Relaxed point defects in Ca3TeSe2 (P63/mmc)

Each is one defect in a periodic cell, named by the atoms that it adds and removes. Nearby atoms may have rearranged, and its site needn't be the most stable one. Unless it was free, the lattice is the bulk crystal's, which may come from another functional.

One Se vacancy (Ca42Se27Te14, charge +2), loosely relaxed in r2SCAN+rVV10:
83
Lattice="8.5308 7.3879 0 10.6635 -3.694 0 4.2654 0 -21.1819" pbc="T T T"
Ca 14.937 -3.666 -21.164
Ca 12.766 -0.003 -21.165
Ca 14.928 3.697 -21.164
Ca 19.21 3.676 -21.165
Ca 8.53 -0.208 -21.041
Ca 16.873 0.107 -21.04
Ca 10.846 3.803 -21.041
Se 19.194 1.178 -19.581
Se 6.443 1.26 -19.579
Se 10.615 1.259 -19.578
Se 12.795 -2.462 -19.515
Se 14.858 1.263 -19.463
Se 17.07 4.854 -19.465
Se 12.855 4.97 -19.463
Ca 10.678 -1.235 -17.797
Ca 14.915 -1.242 -17.796
Ca 17.058 2.44 -17.77
Ca 8.529 2.463 -17.815
Ca 12.776 2.48 -17.768
Ca 21.322 2.48 -17.796
Ca 14.951 6.168 -17.768
Te 4.27 0.002 -15.888
Te 8.546 0.006 -15.886
Te 12.79 0.004 -15.887
Te 17.058 -0.015 -15.889
Te 10.649 3.704 -15.889
Te 14.93 3.694 -15.874
Te 19.192 3.691 -15.889
Ca 6.401 -1.231 -13.923
Ca 10.663 -1.233 -13.923
Ca 14.926 -1.231 -13.925
Ca 8.531 2.465 -13.926
Ca 12.791 2.471 -13.924
Ca 17.061 2.459 -13.923
Ca 10.663 6.16 -13.925
Se 12.794 -2.46 -12.271
Se 6.397 1.231 -12.272
Se 10.664 1.233 -12.269
Se 14.928 1.232 -12.273
Se 8.531 4.925 -12.268
Se 12.793 4.93 -12.268
Se 17.062 4.926 -12.267
Ca 4.258 0.007 -10.607
Ca 8.531 0.004 -10.608
Ca 12.802 0.006 -10.607
Ca 6.397 3.687 -10.608
Ca 10.662 3.695 -10.604
Ca 14.926 3.695 -10.609
Ca 19.194 3.693 -10.608
Se 6.381 -1.22 -8.919
Se 10.678 -1.222 -8.919
Se 14.927 -1.23 -8.901
Se 17.059 2.445 -8.92
Se 8.534 2.451 -8.905
Se 12.807 2.476 -8.907
Se 10.648 6.162 -8.907
Ca 12.79 -2.46 -7.288
Ca 6.397 1.228 -7.289
Ca 10.708 1.245 -7.283
Ca 14.933 1.237 -7.289
Ca 8.518 4.886 -7.28
Ca 17.059 4.927 -7.342
Ca 12.764 4.959 -7.281
Te 8.614 -0.033 -5.354
Te 19.118 3.647 -5.353
Te 14.916 3.784 -5.353
Te 10.663 3.695 -5.291
Te 12.845 -0.019 -5.232
Te 4.258 0.056 -5.227
Te 6.357 3.665 -5.233
Ca 12.598 -2.571 -3.485
Ca 6.592 1.121 -3.484
Ca 14.93 1.455 -3.486
Ca 8.527 -2.462 -3.367
Ca 10.69 1.241 -3.364
Ca 8.523 4.9 -3.365
Ca 12.774 4.945 -3.363
Se 6.375 -1.199 -1.683
Se 10.699 -1.224 -1.683
Se 12.815 2.431 -1.673
Se 17.045 2.428 -1.684
Se 8.49 2.464 -1.673
Se 10.68 6.196 -1.672

One Se vacancy (Ca42Se27Te14, charge +1, atomic moments summing to 0.2 μB), relaxed in r2SCAN+rVV10:
83
Lattice="8.5308 7.3879 0 10.6635 -3.694 0 4.2654 0 -21.1819" pbc="T T T"
Ca 14.93 -3.681 -21.174
Ca 12.784 -0.002 -21.175
Ca 14.927 3.698 -21.174
Ca 19.203 3.688 -21.175
Ca 8.531 -0.083 -21.129
Ca 16.985 0.047 -21.127
Ca 10.737 3.741 -21.128
Se 12.795 -2.462 -19.507
Se 6.42 1.245 -19.541
Se 10.641 1.245 -19.539
Se 14.909 1.24 -19.493
Se 19.194 1.208 -19.538
Se 12.808 4.939 -19.492
Se 17.064 4.909 -19.496
Ca 10.67 -1.231 -17.817
Ca 14.924 -1.237 -17.818
Ca 8.53 2.464 -17.823
Ca 12.788 2.469 -17.807
Ca 17.062 2.458 -17.81
Ca 21.323 2.472 -17.815
Ca 14.934 6.162 -17.809
Te 4.268 0.002 -15.887
Te 8.536 0.001 -15.887
Te 12.794 0.002 -15.888
Te 17.057 -0.003 -15.889
Te 10.658 3.7 -15.887
Te 14.93 3.694 -15.884
Te 19.192 3.692 -15.888
Ca 6.399 -1.231 -13.934
Ca 10.663 -1.232 -13.934
Ca 14.927 -1.23 -13.933
Ca 8.529 2.465 -13.934
Ca 12.794 2.468 -13.934
Ca 17.061 2.463 -13.934
Ca 10.663 6.16 -13.934
Se 12.794 -2.46 -12.272
Se 6.397 1.231 -12.273
Se 10.664 1.232 -12.272
Se 14.928 1.233 -12.274
Se 8.53 4.927 -12.271
Se 12.794 4.929 -12.271
Se 17.061 4.926 -12.27
Ca 4.261 0.005 -10.6
Ca 8.53 0.004 -10.598
Ca 12.799 0.004 -10.6
Ca 6.397 3.691 -10.601
Ca 10.662 3.695 -10.598
Ca 14.926 3.695 -10.599
Ca 19.193 3.695 -10.599
Se 6.389 -1.226 -8.915
Se 10.669 -1.226 -8.915
Se 14.928 -1.229 -8.908
Se 8.531 2.46 -8.908
Se 12.799 2.469 -8.909
Se 17.06 2.456 -8.915
Se 10.657 6.159 -8.91
Ca 12.793 -2.461 -7.264
Ca 6.396 1.231 -7.264
Ca 10.681 1.237 -7.258
Ca 14.929 1.233 -7.262
Ca 8.525 4.911 -7.257
Ca 12.783 4.941 -7.257
Ca 17.059 4.926 -7.284
Te 4.263 0.026 -5.266
Te 8.556 -0.008 -5.317
Te 12.815 -0.012 -5.265
Te 6.378 3.681 -5.267
Te 10.664 3.694 -5.295
Te 14.921 3.718 -5.311
Te 19.171 3.684 -5.314
Ca 8.528 -2.461 -3.36
Ca 2.057 1.188 -3.398
Ca 6.474 1.189 -3.401
Ca 10.672 1.236 -3.357
Ca 14.927 1.315 -3.399
Ca 8.529 4.916 -3.359
Ca 12.785 4.934 -3.358
Se 6.388 -1.214 -1.683
Se 10.683 -1.23 -1.681
Se 12.802 2.449 -1.676
Se 17.055 2.446 -1.683
Se 8.509 2.467 -1.677
Se 10.67 6.177 -1.676

One Ca vacancy (Ca41Se28Te14, charge -2), relaxed in r2SCAN+rVV10:
83
Lattice="8.5308 7.3879 0 10.6635 -3.694 0 4.2654 0 -21.1819" pbc="T T T"
Ca 8.472 0 -21.179
Ca 12.828 -0.048 -21.179
Ca 10.691 3.749 -21.179
Se 12.718 -2.415 -19.452
Se 10.664 1.233 -19.516
Se 14.944 1.227 -19.497
Se 19.194 1.247 -19.497
Se 6.478 1.275 -19.452
Se 12.795 4.838 -19.453
Se 17.051 4.919 -19.497
Ca 14.932 -1.286 -17.929
Ca 10.648 -1.221 -17.859
Ca 12.796 2.447 -17.86
Ca 8.549 2.472 -17.859
Ca 17.063 2.466 -17.859
Ca 21.375 2.493 -17.929
Ca 14.88 6.183 -17.927
Te 4.267 0 -15.875
Te 8.519 0.001 -15.869
Te 12.803 -0.007 -15.871
Te 17.054 0.002 -15.881
Te 10.67 3.705 -15.868
Te 14.936 3.701 -15.876
Te 19.198 3.688 -15.88
Ca 6.398 -1.233 -13.959
Ca 10.66 -1.233 -13.959
Ca 14.934 -1.229 -13.961
Ca 8.531 2.47 -13.959
Ca 12.802 2.463 -13.958
Ca 17.064 2.463 -13.958
Ca 10.662 6.16 -13.959
Se 12.796 -2.46 -12.264
Se 6.4 1.232 -12.264
Se 10.666 1.232 -12.265
Se 14.932 1.232 -12.261
Se 8.531 4.928 -12.26
Se 12.796 4.926 -12.263
Se 17.061 4.924 -12.26
Ca 4.265 0.001 -10.593
Ca 8.534 0.002 -10.593
Ca 12.798 0.003 -10.591
Ca 6.399 3.695 -10.591
Ca 10.663 3.694 -10.591
Ca 14.927 3.694 -10.589
Ca 19.196 3.695 -10.589
Se 6.4 -1.227 -8.922
Se 10.665 -1.229 -8.919
Se 14.93 -1.232 -8.922
Se 8.529 2.464 -8.922
Se 12.796 2.465 -8.918
Se 17.061 2.464 -8.919
Se 10.664 6.157 -8.919
Ca 12.799 -2.463 -7.223
Ca 6.397 1.234 -7.224
Ca 10.659 1.234 -7.224
Ca 14.93 1.227 -7.223
Ca 8.527 4.925 -7.222
Ca 12.8 4.93 -7.223
Ca 17.063 4.929 -7.223
Te 4.262 0.011 -5.303
Te 8.525 -0.004 -5.306
Te 12.792 -0.008 -5.314
Te 6.407 3.696 -5.301
Te 10.657 3.704 -5.31
Te 14.941 3.696 -5.313
Te 19.195 3.696 -5.308
Ca 8.581 -2.486 -3.255
Ca 2.086 1.205 -3.254
Ca 6.398 1.232 -3.324
Ca 14.912 1.225 -3.323
Ca 10.665 1.25 -3.323
Ca 12.812 4.918 -3.324
Ca 8.528 4.984 -3.253
Se 6.41 -1.222 -1.685
Se 10.665 -1.141 -1.729
Se 16.982 2.422 -1.73
Se 4.267 2.451 -1.685
Se 8.517 2.471 -1.685
Se 12.796 2.465 -1.667
Se 10.742 6.113 -1.731
Ca 12.769 -0.051 -0.003
Ca 10.632 3.747 -0.003
Ca 14.988 3.698 -0.003

One interstitial Se atom (Ca42Se29Te14, charge -1, atomic moments summing to 0.5 μB), relaxed in r2SCAN+rVV10:
85
Lattice="8.5308 7.3879 0 10.6635 -3.694 0 4.2654 0 -21.1819" pbc="T T T"
Ca 4.26 -0.001 -21.062
Se 12.633 -2.361 -19.695
Se 6.558 1.314 -19.689
Se 12.786 4.738 -19.687
Se 19.125 1.206 -19.613
Se 14.932 1.294 -19.607
Se 17.101 4.889 -19.602
Se 10.659 1.232 -19.542
Ca 14.93 -1.048 -17.977
Ca 21.16 2.356 -17.984
Ca 15.074 6.075 -17.962
Ca 10.68 -1.231 -17.883
Ca 8.524 2.441 -17.88
Ca 12.783 2.474 -17.88
Ca 17.059 2.465 -17.877
Se 4.239 0.002 -17.596
Te 8.526 -0.017 -15.903
Te 12.817 -0.006 -15.906
Te 17.051 -0.013 -15.907
Te 10.657 3.712 -15.902
Te 14.929 3.707 -15.905
Te 19.217 3.685 -15.909
Te 4.285 0.002 -14.92
Ca 10.699 -1.239 -13.952
Ca 8.516 2.436 -13.951
Ca 12.788 2.487 -13.951
Ca 17.069 2.461 -13.954
Ca 14.93 -1.05 -13.797
Ca 10.523 6.069 -13.799
Ca 15.095 6.063 -13.791
Se 10.666 1.228 -12.282
Se 12.723 -2.41 -12.171
Se 6.49 1.273 -12.162
Se 14.932 1.312 -12.205
Se 12.803 4.828 -12.172
Se 8.468 4.883 -12.211
Se 17.142 4.88 -12.204
Ca 4.272 -0.001 -10.669
Ca 8.562 0.012 -10.561
Ca 12.775 0.015 -10.561
Ca 10.669 3.661 -10.564
Ca 6.397 3.69 -10.534
Ca 14.933 3.699 -10.532
Ca 19.208 3.689 -10.533
Se 6.403 -1.222 -8.912
Se 10.662 -1.225 -8.875
Se 14.92 -1.238 -8.915
Se 8.548 2.463 -8.874
Se 12.794 2.452 -8.873
Se 17.067 2.462 -8.876
Se 10.679 6.148 -8.916
Ca 12.799 -2.467 -7.257
Ca 6.393 1.23 -7.261
Ca 12.799 4.931 -7.255
Ca 10.666 1.227 -7.232
Ca 14.928 1.221 -7.246
Ca 8.545 4.928 -7.247
Ca 17.058 4.927 -7.246
Te 4.256 0.003 -5.332
Te 8.527 -0.01 -5.326
Te 12.802 -0.007 -5.314
Te 6.406 3.7 -5.332
Te 10.664 3.694 -5.312
Te 14.929 3.696 -5.32
Te 19.194 3.694 -5.317
Ca 8.536 -2.47 -3.367
Ca 2.119 1.224 -3.368
Ca 6.394 1.232 -3.414
Ca 10.658 1.21 -3.387
Ca 14.944 1.237 -3.387
Ca 8.529 4.937 -3.366
Ca 12.781 4.938 -3.388
Se 6.382 -1.217 -1.786
Se 8.522 2.446 -1.785
Se 4.279 2.463 -1.785
Se 12.793 2.462 -1.773
Se 10.653 -1.246 -1.719
Se 17.07 2.462 -1.716
Se 10.654 6.169 -1.718
Ca 4.295 0.01 -0.083
Ca 8.499 0.024 -0.088
Ca 12.795 -0.001 -0.107
Ca 6.386 3.655 -0.089
Ca 10.659 3.689 -0.105
Ca 14.915 3.702 -0.106

One interstitial Te atom (Ca42Se28Te15, charge -2), loosely relaxed in r2SCAN+rVV10:
85
Lattice="8.5308 7.3879 0 10.6635 -3.694 0 4.2654 0 -21.1819" pbc="T T T"
Se 6.411 1.231 -19.659
Se 12.861 -2.508 -19.596
Se 19.136 1.203 -19.582
Se 17.079 4.987 -19.599
Se 10.682 1.229 -19.546
Se 14.921 1.241 -19.547
Se 12.797 4.916 -19.54
Ca 10.854 -1.308 -17.911
Ca 21.188 2.354 -17.91
Ca 17.035 2.633 -17.909
Ca 15.009 -1.262 -17.751
Ca 8.473 2.407 -17.764
Ca 12.798 2.466 -17.829
Ca 14.961 6.226 -17.808
Te 9.085 -0.286 -15.901
Te 12.908 0.04 -15.901
Te 16.995 0.562 -15.9
Te 6.405 1.156 -15.912
Te 10.62 3.608 -15.901
Te 19.141 3.666 -15.902
Te 14.846 3.829 -15.904
Te 12.174 7.227 -15.88
Ca 15.008 -1.265 -14.052
Ca 6.4 -1.158 -14.001
Ca 8.465 2.403 -14.044
Ca 12.794 2.466 -13.967
Ca 10.85 -1.312 -13.889
Ca 17.028 2.636 -13.893
Ca 10.509 6.037 -13.875
Se 10.674 1.224 -12.256
Se 14.916 1.239 -12.253
Se 12.789 4.912 -12.254
Se 12.848 -2.51 -12.196
Se 8.457 4.893 -12.214
Se 17.068 4.986 -12.205
Se 6.402 1.23 -12.148
Ca 4.281 -0.027 -10.594
Ca 8.547 0.02 -10.593
Ca 12.806 -0.002 -10.616
Ca 17.029 -0.005 -10.594
Ca 10.654 3.676 -10.62
Ca 14.92 3.697 -10.613
Ca 19.192 3.689 -10.591
Se 6.405 -1.244 -8.884
Se 10.671 -1.234 -8.892
Se 14.92 -1.238 -8.885
Se 8.536 2.467 -8.883
Se 12.795 2.461 -8.894
Se 17.055 2.461 -8.892
Se 10.664 6.142 -8.892
Ca 12.797 -2.47 -7.256
Ca 6.398 1.226 -7.259
Ca 10.669 1.225 -7.257
Ca 14.926 1.226 -7.258
Ca 8.531 4.923 -7.256
Ca 12.799 4.919 -7.255
Ca 17.067 4.92 -7.256
Te 4.27 -0.002 -5.305
Te 8.532 -0.002 -5.312
Te 12.799 -0.003 -5.306
Te 6.401 3.69 -5.31
Te 10.669 3.688 -5.31
Te 14.936 3.687 -5.308
Te 19.197 3.691 -5.307
Ca 8.536 -2.467 -3.36
Ca 2.137 1.228 -3.36
Ca 6.407 1.229 -3.359
Ca 10.665 1.228 -3.361
Ca 14.933 1.227 -3.359
Ca 8.536 4.917 -3.361
Ca 12.806 4.92 -3.361
Se 6.412 -1.232 -1.726
Se 10.661 -1.235 -1.732
Se 4.275 2.467 -1.733
Se 8.537 2.46 -1.72
Se 12.797 2.462 -1.723
Se 17.069 2.452 -1.725
Se 10.676 6.147 -1.734
Ca 4.291 0.023 -0.028
Ca 8.547 -0.002 0
Ca 12.773 -0.002 -0.021
Ca 6.396 3.681 0.001
Ca 10.661 3.7 -0.005
Ca 14.939 3.69 -0.022
Ca 8.554 7.364 -0.023

Se in place of one Ca atom (Ca41Se29Te14, charge +2), loosely relaxed in r2SCAN+rVV10:
84
Lattice="8.5308 7.3879 0 10.6635 -3.694 0 4.2654 0 -21.1819" pbc="T T T"
Se 10.673 1.217 -19.512
Se 19.182 1.229 -19.512
Se 12.803 4.94 -19.511
Se 17.068 4.925 -19.548
Se 12.878 -2.429 -19.394
Se 14.918 1.167 -19.416
Se 6.338 1.277 -19.402
Ca 10.642 -1.283 -17.92
Ca 8.577 2.434 -17.921
Ca 21.285 2.432 -17.917
Ca 12.792 2.514 -17.925
Ca 17.035 2.506 -17.925
Ca 14.987 6.156 -17.926
Se 14.935 -1.234 -17.426
Te 12.896 -0.066 -16.031
Te 16.958 -0.058 -16.032
Te 4.28 0.089 -16.031
Te 8.612 -0.006 -15.898
Te 19.157 3.627 -15.898
Te 10.652 3.689 -15.884
Te 14.881 3.754 -15.905
Ca 10.646 -1.316 -13.902
Ca 6.474 -1.209 -13.906
Ca 8.574 2.397 -13.899
Ca 12.824 2.526 -13.904
Ca 17.001 2.509 -13.908
Ca 10.593 6.147 -13.906
Ca 14.93 -1.242 -13.789
Se 12.795 -2.48 -12.288
Se 6.413 1.231 -12.287
Se 10.708 1.197 -12.328
Se 14.917 1.235 -12.292
Se 8.483 4.9 -12.331
Se 17.059 4.92 -12.264
Se 12.799 4.976 -12.329
Ca 6.4 3.697 -10.551
Ca 10.664 3.691 -10.581
Ca 4.27 -0.007 -10.548
Ca 8.549 -0.004 -10.545
Ca 12.793 -0.003 -10.549
Ca 14.917 3.702 -10.548
Ca 19.188 3.675 -10.548
Se 6.402 -1.23 -8.921
Se 10.668 -1.241 -8.921
Se 14.931 -1.233 -8.924
Se 8.539 2.464 -8.933
Se 12.79 2.468 -8.931
Se 17.056 2.461 -8.922
Se 10.662 6.145 -8.934
Ca 12.799 -2.469 -7.226
Ca 6.4 1.232 -7.225
Ca 10.664 1.23 -7.227
Ca 14.928 1.23 -7.225
Ca 8.532 4.922 -7.224
Ca 12.797 4.926 -7.224
Ca 17.062 4.923 -7.223
Te 4.268 0 -5.29
Te 8.532 0 -5.298
Te 12.797 -0.001 -5.3
Te 6.4 3.694 -5.287
Te 10.667 3.692 -5.291
Te 14.928 3.693 -5.29
Te 19.194 3.694 -5.299
Ca 8.537 -2.462 -3.357
Ca 2.129 1.233 -3.357
Ca 6.404 1.225 -3.352
Ca 10.665 1.224 -3.356
Ca 14.925 1.229 -3.353
Ca 8.536 4.93 -3.353
Ca 12.799 4.925 -3.353
Se 6.413 -1.239 -1.659
Se 10.665 -1.233 -1.675
Se 4.255 2.461 -1.664
Se 8.539 2.453 -1.665
Se 12.788 2.456 -1.659
Se 17.07 2.473 -1.664
Se 10.666 6.169 -1.659
Ca 4.282 0.007 -0.052
Ca 14.934 3.676 -0.05
Ca 10.67 -3.663 0.001
Ca 8.559 -0.021 -0.001
Ca 12.768 -0.015 -0.002
Ca 6.4 3.693 -0.045
Ca 10.651 3.699 -0.048

Se in place of one Ca atom (Ca41Se29Te14, charge -2), relaxed in r2SCAN+rVV10:
84
Lattice="8.5308 7.3879 0 10.6635 -3.694 0 4.2654 0 -21.1819" pbc="T T T"
Ca 12.915 -0.171 -21.168
Se 14.561 -2.791 -19.879
Se 12.164 -2.474 -19.525
Se 10.692 1.203 -19.523
Se 14.978 1.221 -19.494
Se 19.198 1.209 -19.528
Se 12.813 4.713 -19.47
Se 17.025 4.905 -19.513
Se 6.69 1.259 -19.449
Ca 21.463 2.555 -18.023
Ca 14.82 6.182 -17.968
Ca 12.822 2.4 -17.856
Ca 17.108 2.485 -17.877
Ca 15.079 -1.153 -17.752
Ca 10.495 -1.129 -17.753
Ca 8.644 2.519 -17.832
Te 12.806 -0.018 -15.863
Te 10.721 3.74 -15.876
Te 14.96 3.711 -15.892
Te 19.226 3.705 -15.886
Te 4.282 0.02 -15.845
Te 8.472 0.043 -15.823
Te 17.144 0.05 -15.827
Ca 12.827 2.475 -13.967
Ca 17.086 2.506 -13.951
Ca 10.674 6.174 -13.965
Ca 6.39 -1.238 -13.947
Ca 10.661 -1.234 -13.947
Ca 14.962 -1.218 -13.936
Ca 8.584 2.491 -13.933
Se 12.81 -2.454 -12.268
Se 6.418 1.238 -12.262
Se 10.691 1.233 -12.268
Se 14.948 1.241 -12.271
Se 8.55 4.941 -12.259
Se 12.804 4.925 -12.265
Se 17.07 4.935 -12.256
Ca 4.276 -0.002 -10.6
Ca 8.544 0.004 -10.595
Ca 12.812 0 -10.597
Ca 6.41 3.696 -10.6
Ca 10.677 3.694 -10.595
Ca 14.934 3.691 -10.594
Ca 19.21 3.695 -10.594
Se 6.408 -1.238 -8.938
Se 10.673 -1.24 -8.936
Se 14.938 -1.24 -8.942
Se 8.537 2.461 -8.94
Se 12.804 2.456 -8.932
Se 17.069 2.456 -8.936
Se 10.674 6.15 -8.933
Ca 6.399 1.221 -7.25
Ca 10.66 1.216 -7.251
Ca 12.803 -2.479 -7.243
Ca 14.937 1.208 -7.246
Ca 8.528 4.913 -7.244
Ca 12.809 4.917 -7.244
Ca 17.069 4.907 -7.244
Te 8.512 -0.035 -5.356
Te 12.791 -0.03 -5.354
Te 10.653 3.69 -5.355
Te 4.268 -0.007 -5.338
Te 6.415 3.669 -5.328
Te 14.942 3.668 -5.341
Te 19.201 3.669 -5.335
Ca 6.407 1.195 -3.351
Ca 10.621 1.236 -3.403
Ca 14.91 1.171 -3.371
Ca 12.798 4.899 -3.371
Ca 8.581 -2.525 -3.298
Ca 2.101 1.166 -3.294
Ca 8.527 4.951 -3.267
Se 10.683 -1.138 -1.866
Se 12.728 2.391 -1.755
Se 16.965 2.381 -1.76
Se 6.423 -1.27 -1.747
Se 4.271 2.412 -1.72
Se 8.513 2.418 -1.703
Se 10.745 6.084 -1.745
Ca 14.816 3.547 -0.176
Ca 4.284 -0.06 -0.054
Ca 12.743 -0.123 -0.03
Ca 6.425 3.697 -0.018
Ca 10.62 3.704 -0.03

Se in place of one Ca atom (Ca41Se29Te14, charge -4), relaxed in r2SCAN+rVV10:
84
Lattice="8.5308 7.3879 0 10.6635 -3.694 0 4.2654 0 -21.1819" pbc="T T T"
Ca 10.604 3.645 -21.158
Ca 19.123 3.611 -21.152
Ca 12.753 -0.019 -21.103
Ca 23.381 3.701 -21.101
Ca 16.767 -0.188 -20.715
Se 6.58 0.756 -19.811
Se 14.649 1.63 -19.83
Se 12.644 -2.522 -19.58
Se 10.585 1.217 -19.514
Se 19.175 1.173 -19.537
Se 17.055 4.819 -19.496
Se 12.683 4.945 -19.525
Se 15.979 -0.628 -17.991
Ca 10.639 -1.245 -17.87
Ca 12.758 2.441 -17.87
Ca 14.895 6.096 -17.858
Ca 16.868 2.124 -17.823
Ca 8.139 2.43 -17.803
Ca 21.246 2.488 -17.832
Te 12.579 0.091 -15.859
Te 10.714 3.654 -15.886
Te 19.159 3.793 -15.868
Te 4.221 -0.241 -15.847
Te 8.464 -0.018 -15.842
Te 14.955 3.638 -15.846
Te 17.77 0.396 -15.388
Ca 15.241 -1.047 -15.347
Ca 6.359 -1.226 -13.924
Ca 10.687 -1.234 -13.907
Ca 12.814 2.456 -13.939
Ca 10.584 6.129 -13.947
Ca 8.704 2.355 -13.787
Ca 17.069 2.639 -13.777
Se 12.754 -2.497 -12.215
Se 6.455 1.201 -12.22
Se 14.943 1.288 -12.222
Se 12.781 4.916 -12.199
Se 10.741 1.208 -12.124
Se 17.06 5.001 -12.145
Se 8.6 4.946 -12.049
Ca 4.265 0.039 -10.664
Ca 17.044 -0.016 -10.663
Ca 12.879 -0.047 -10.636
Ca 14.912 3.689 -10.574
Ca 8.527 0.027 -10.543
Ca 10.691 3.704 -10.528
Ca 19.227 3.711 -10.545
Se 6.389 -1.232 -8.869
Se 10.679 -1.224 -8.856
Se 14.946 -1.24 -8.885
Se 12.803 2.446 -8.857
Se 8.528 2.465 -8.855
Se 17.052 2.461 -8.871
Se 10.699 6.167 -8.839
Ca 12.806 -2.461 -7.228
Ca 6.398 1.222 -7.232
Ca 10.66 1.217 -7.227
Ca 14.923 1.22 -7.236
Ca 8.524 4.927 -7.243
Ca 12.804 4.919 -7.224
Ca 17.06 4.921 -7.234
Te 4.257 -0.002 -5.297
Te 8.524 -0.014 -5.287
Te 12.777 -0.003 -5.284
Te 6.371 3.692 -5.319
Te 10.649 3.671 -5.317
Te 14.936 3.67 -5.301
Te 19.196 3.694 -5.307
Ca 8.493 4.909 -3.359
Ca 12.784 4.884 -3.357
Ca 8.543 -2.502 -3.327
Ca 6.371 1.229 -3.337
Ca 10.636 1.227 -3.274
Ca 14.885 1.199 -3.284
Ca 2.122 1.262 -3.295
Se 10.633 6.166 -1.855
Se 6.426 -1.292 -1.784
Se 8.454 2.478 -1.775
Se 10.621 -1.247 -1.671
Se 4.254 2.433 -1.71
Se 17.036 2.424 -1.722
Se 12.759 2.457 -1.723
Ca 4.394 -0.132 -0.09
Ca 10.62 3.894 -0.091

Se in place of one Ca atom (Ca41Se29Te14, charge +1, atomic moments summing to 0.6 μB), relaxed in r2SCAN+rVV10:
84
Lattice="8.5308 7.3879 0 10.6635 -3.694 0 4.2654 0 -21.1819" pbc="T T T"
Ca 14.932 -3.63 -21.169
Ca 12.848 -0.029 -21.17
Ca 17.011 -0.023 -21.168
Se 17.064 4.931 -19.58
Se 12.742 -2.497 -19.543
Se 6.462 1.203 -19.548
Se 10.696 1.225 -19.546
Se 19.174 1.211 -19.54
Se 14.923 1.308 -19.547
Se 12.785 4.964 -19.543
Ca 10.662 -1.294 -17.984
Ca 8.553 2.399 -17.99
Ca 12.829 2.522 -17.994
Ca 17.011 2.507 -17.989
Ca 21.273 2.479 -17.974
Ca 14.99 6.188 -17.982
Se 14.924 -1.196 -16.672
Te 4.287 -0.172 -15.928
Te 8.598 -0.003 -15.903
Te 12.674 0.087 -15.938
Te 17.185 0.067 -15.941
Te 10.63 3.683 -15.914
Te 14.888 3.732 -15.907
Te 19.168 3.653 -15.905
Ca 10.629 -1.298 -13.886
Ca 6.476 -1.238 -13.888
Ca 8.585 2.399 -13.879
Ca 12.808 2.54 -13.886
Ca 17.025 2.519 -13.892
Ca 10.598 6.124 -13.899
Ca 14.931 -1.256 -13.769
Se 12.79 -2.483 -12.277
Se 6.412 1.221 -12.268
Se 10.695 1.205 -12.276
Se 14.922 1.23 -12.283
Se 8.499 4.904 -12.281
Se 12.799 4.955 -12.274
Se 17.066 4.917 -12.229
Ca 10.663 3.687 -10.561
Ca 4.267 -0.016 -10.537
Ca 8.55 -0.004 -10.531
Ca 12.792 -0.006 -10.543
Ca 6.404 3.694 -10.543
Ca 14.918 3.693 -10.538
Ca 19.194 3.668 -10.536
Se 6.402 -1.234 -8.909
Se 10.671 -1.245 -8.909
Se 14.931 -1.237 -8.922
Se 8.536 2.459 -8.917
Se 12.794 2.458 -8.916
Se 17.055 2.454 -8.911
Se 10.664 6.143 -8.914
Ca 12.803 -2.47 -7.224
Ca 6.4 1.231 -7.224
Ca 10.665 1.226 -7.223
Ca 14.928 1.224 -7.222
Ca 8.531 4.918 -7.22
Ca 12.798 4.92 -7.218
Ca 17.065 4.918 -7.221
Te 4.269 -0.001 -5.309
Te 8.529 -0.004 -5.312
Te 12.796 -0.003 -5.311
Te 6.397 3.691 -5.311
Te 10.665 3.686 -5.309
Te 14.934 3.688 -5.31
Te 19.198 3.691 -5.312
Ca 8.535 -2.465 -3.362
Ca 2.135 1.233 -3.361
Ca 6.4 1.23 -3.36
Ca 10.662 1.23 -3.36
Ca 14.93 1.233 -3.362
Ca 8.534 4.926 -3.364
Ca 12.8 4.924 -3.362
Se 6.41 -1.227 -1.717
Se 10.665 -1.23 -1.713
Se 4.262 2.478 -1.715
Se 8.522 2.456 -1.715
Se 12.798 2.453 -1.717
Se 17.078 2.46 -1.716
Se 10.655 6.162 -1.718
Ca 4.265 0.016 -0.079
Ca 6.397 3.698 -0.073
Ca 10.653 3.69 -0.076
Ca 14.947 3.689 -0.075
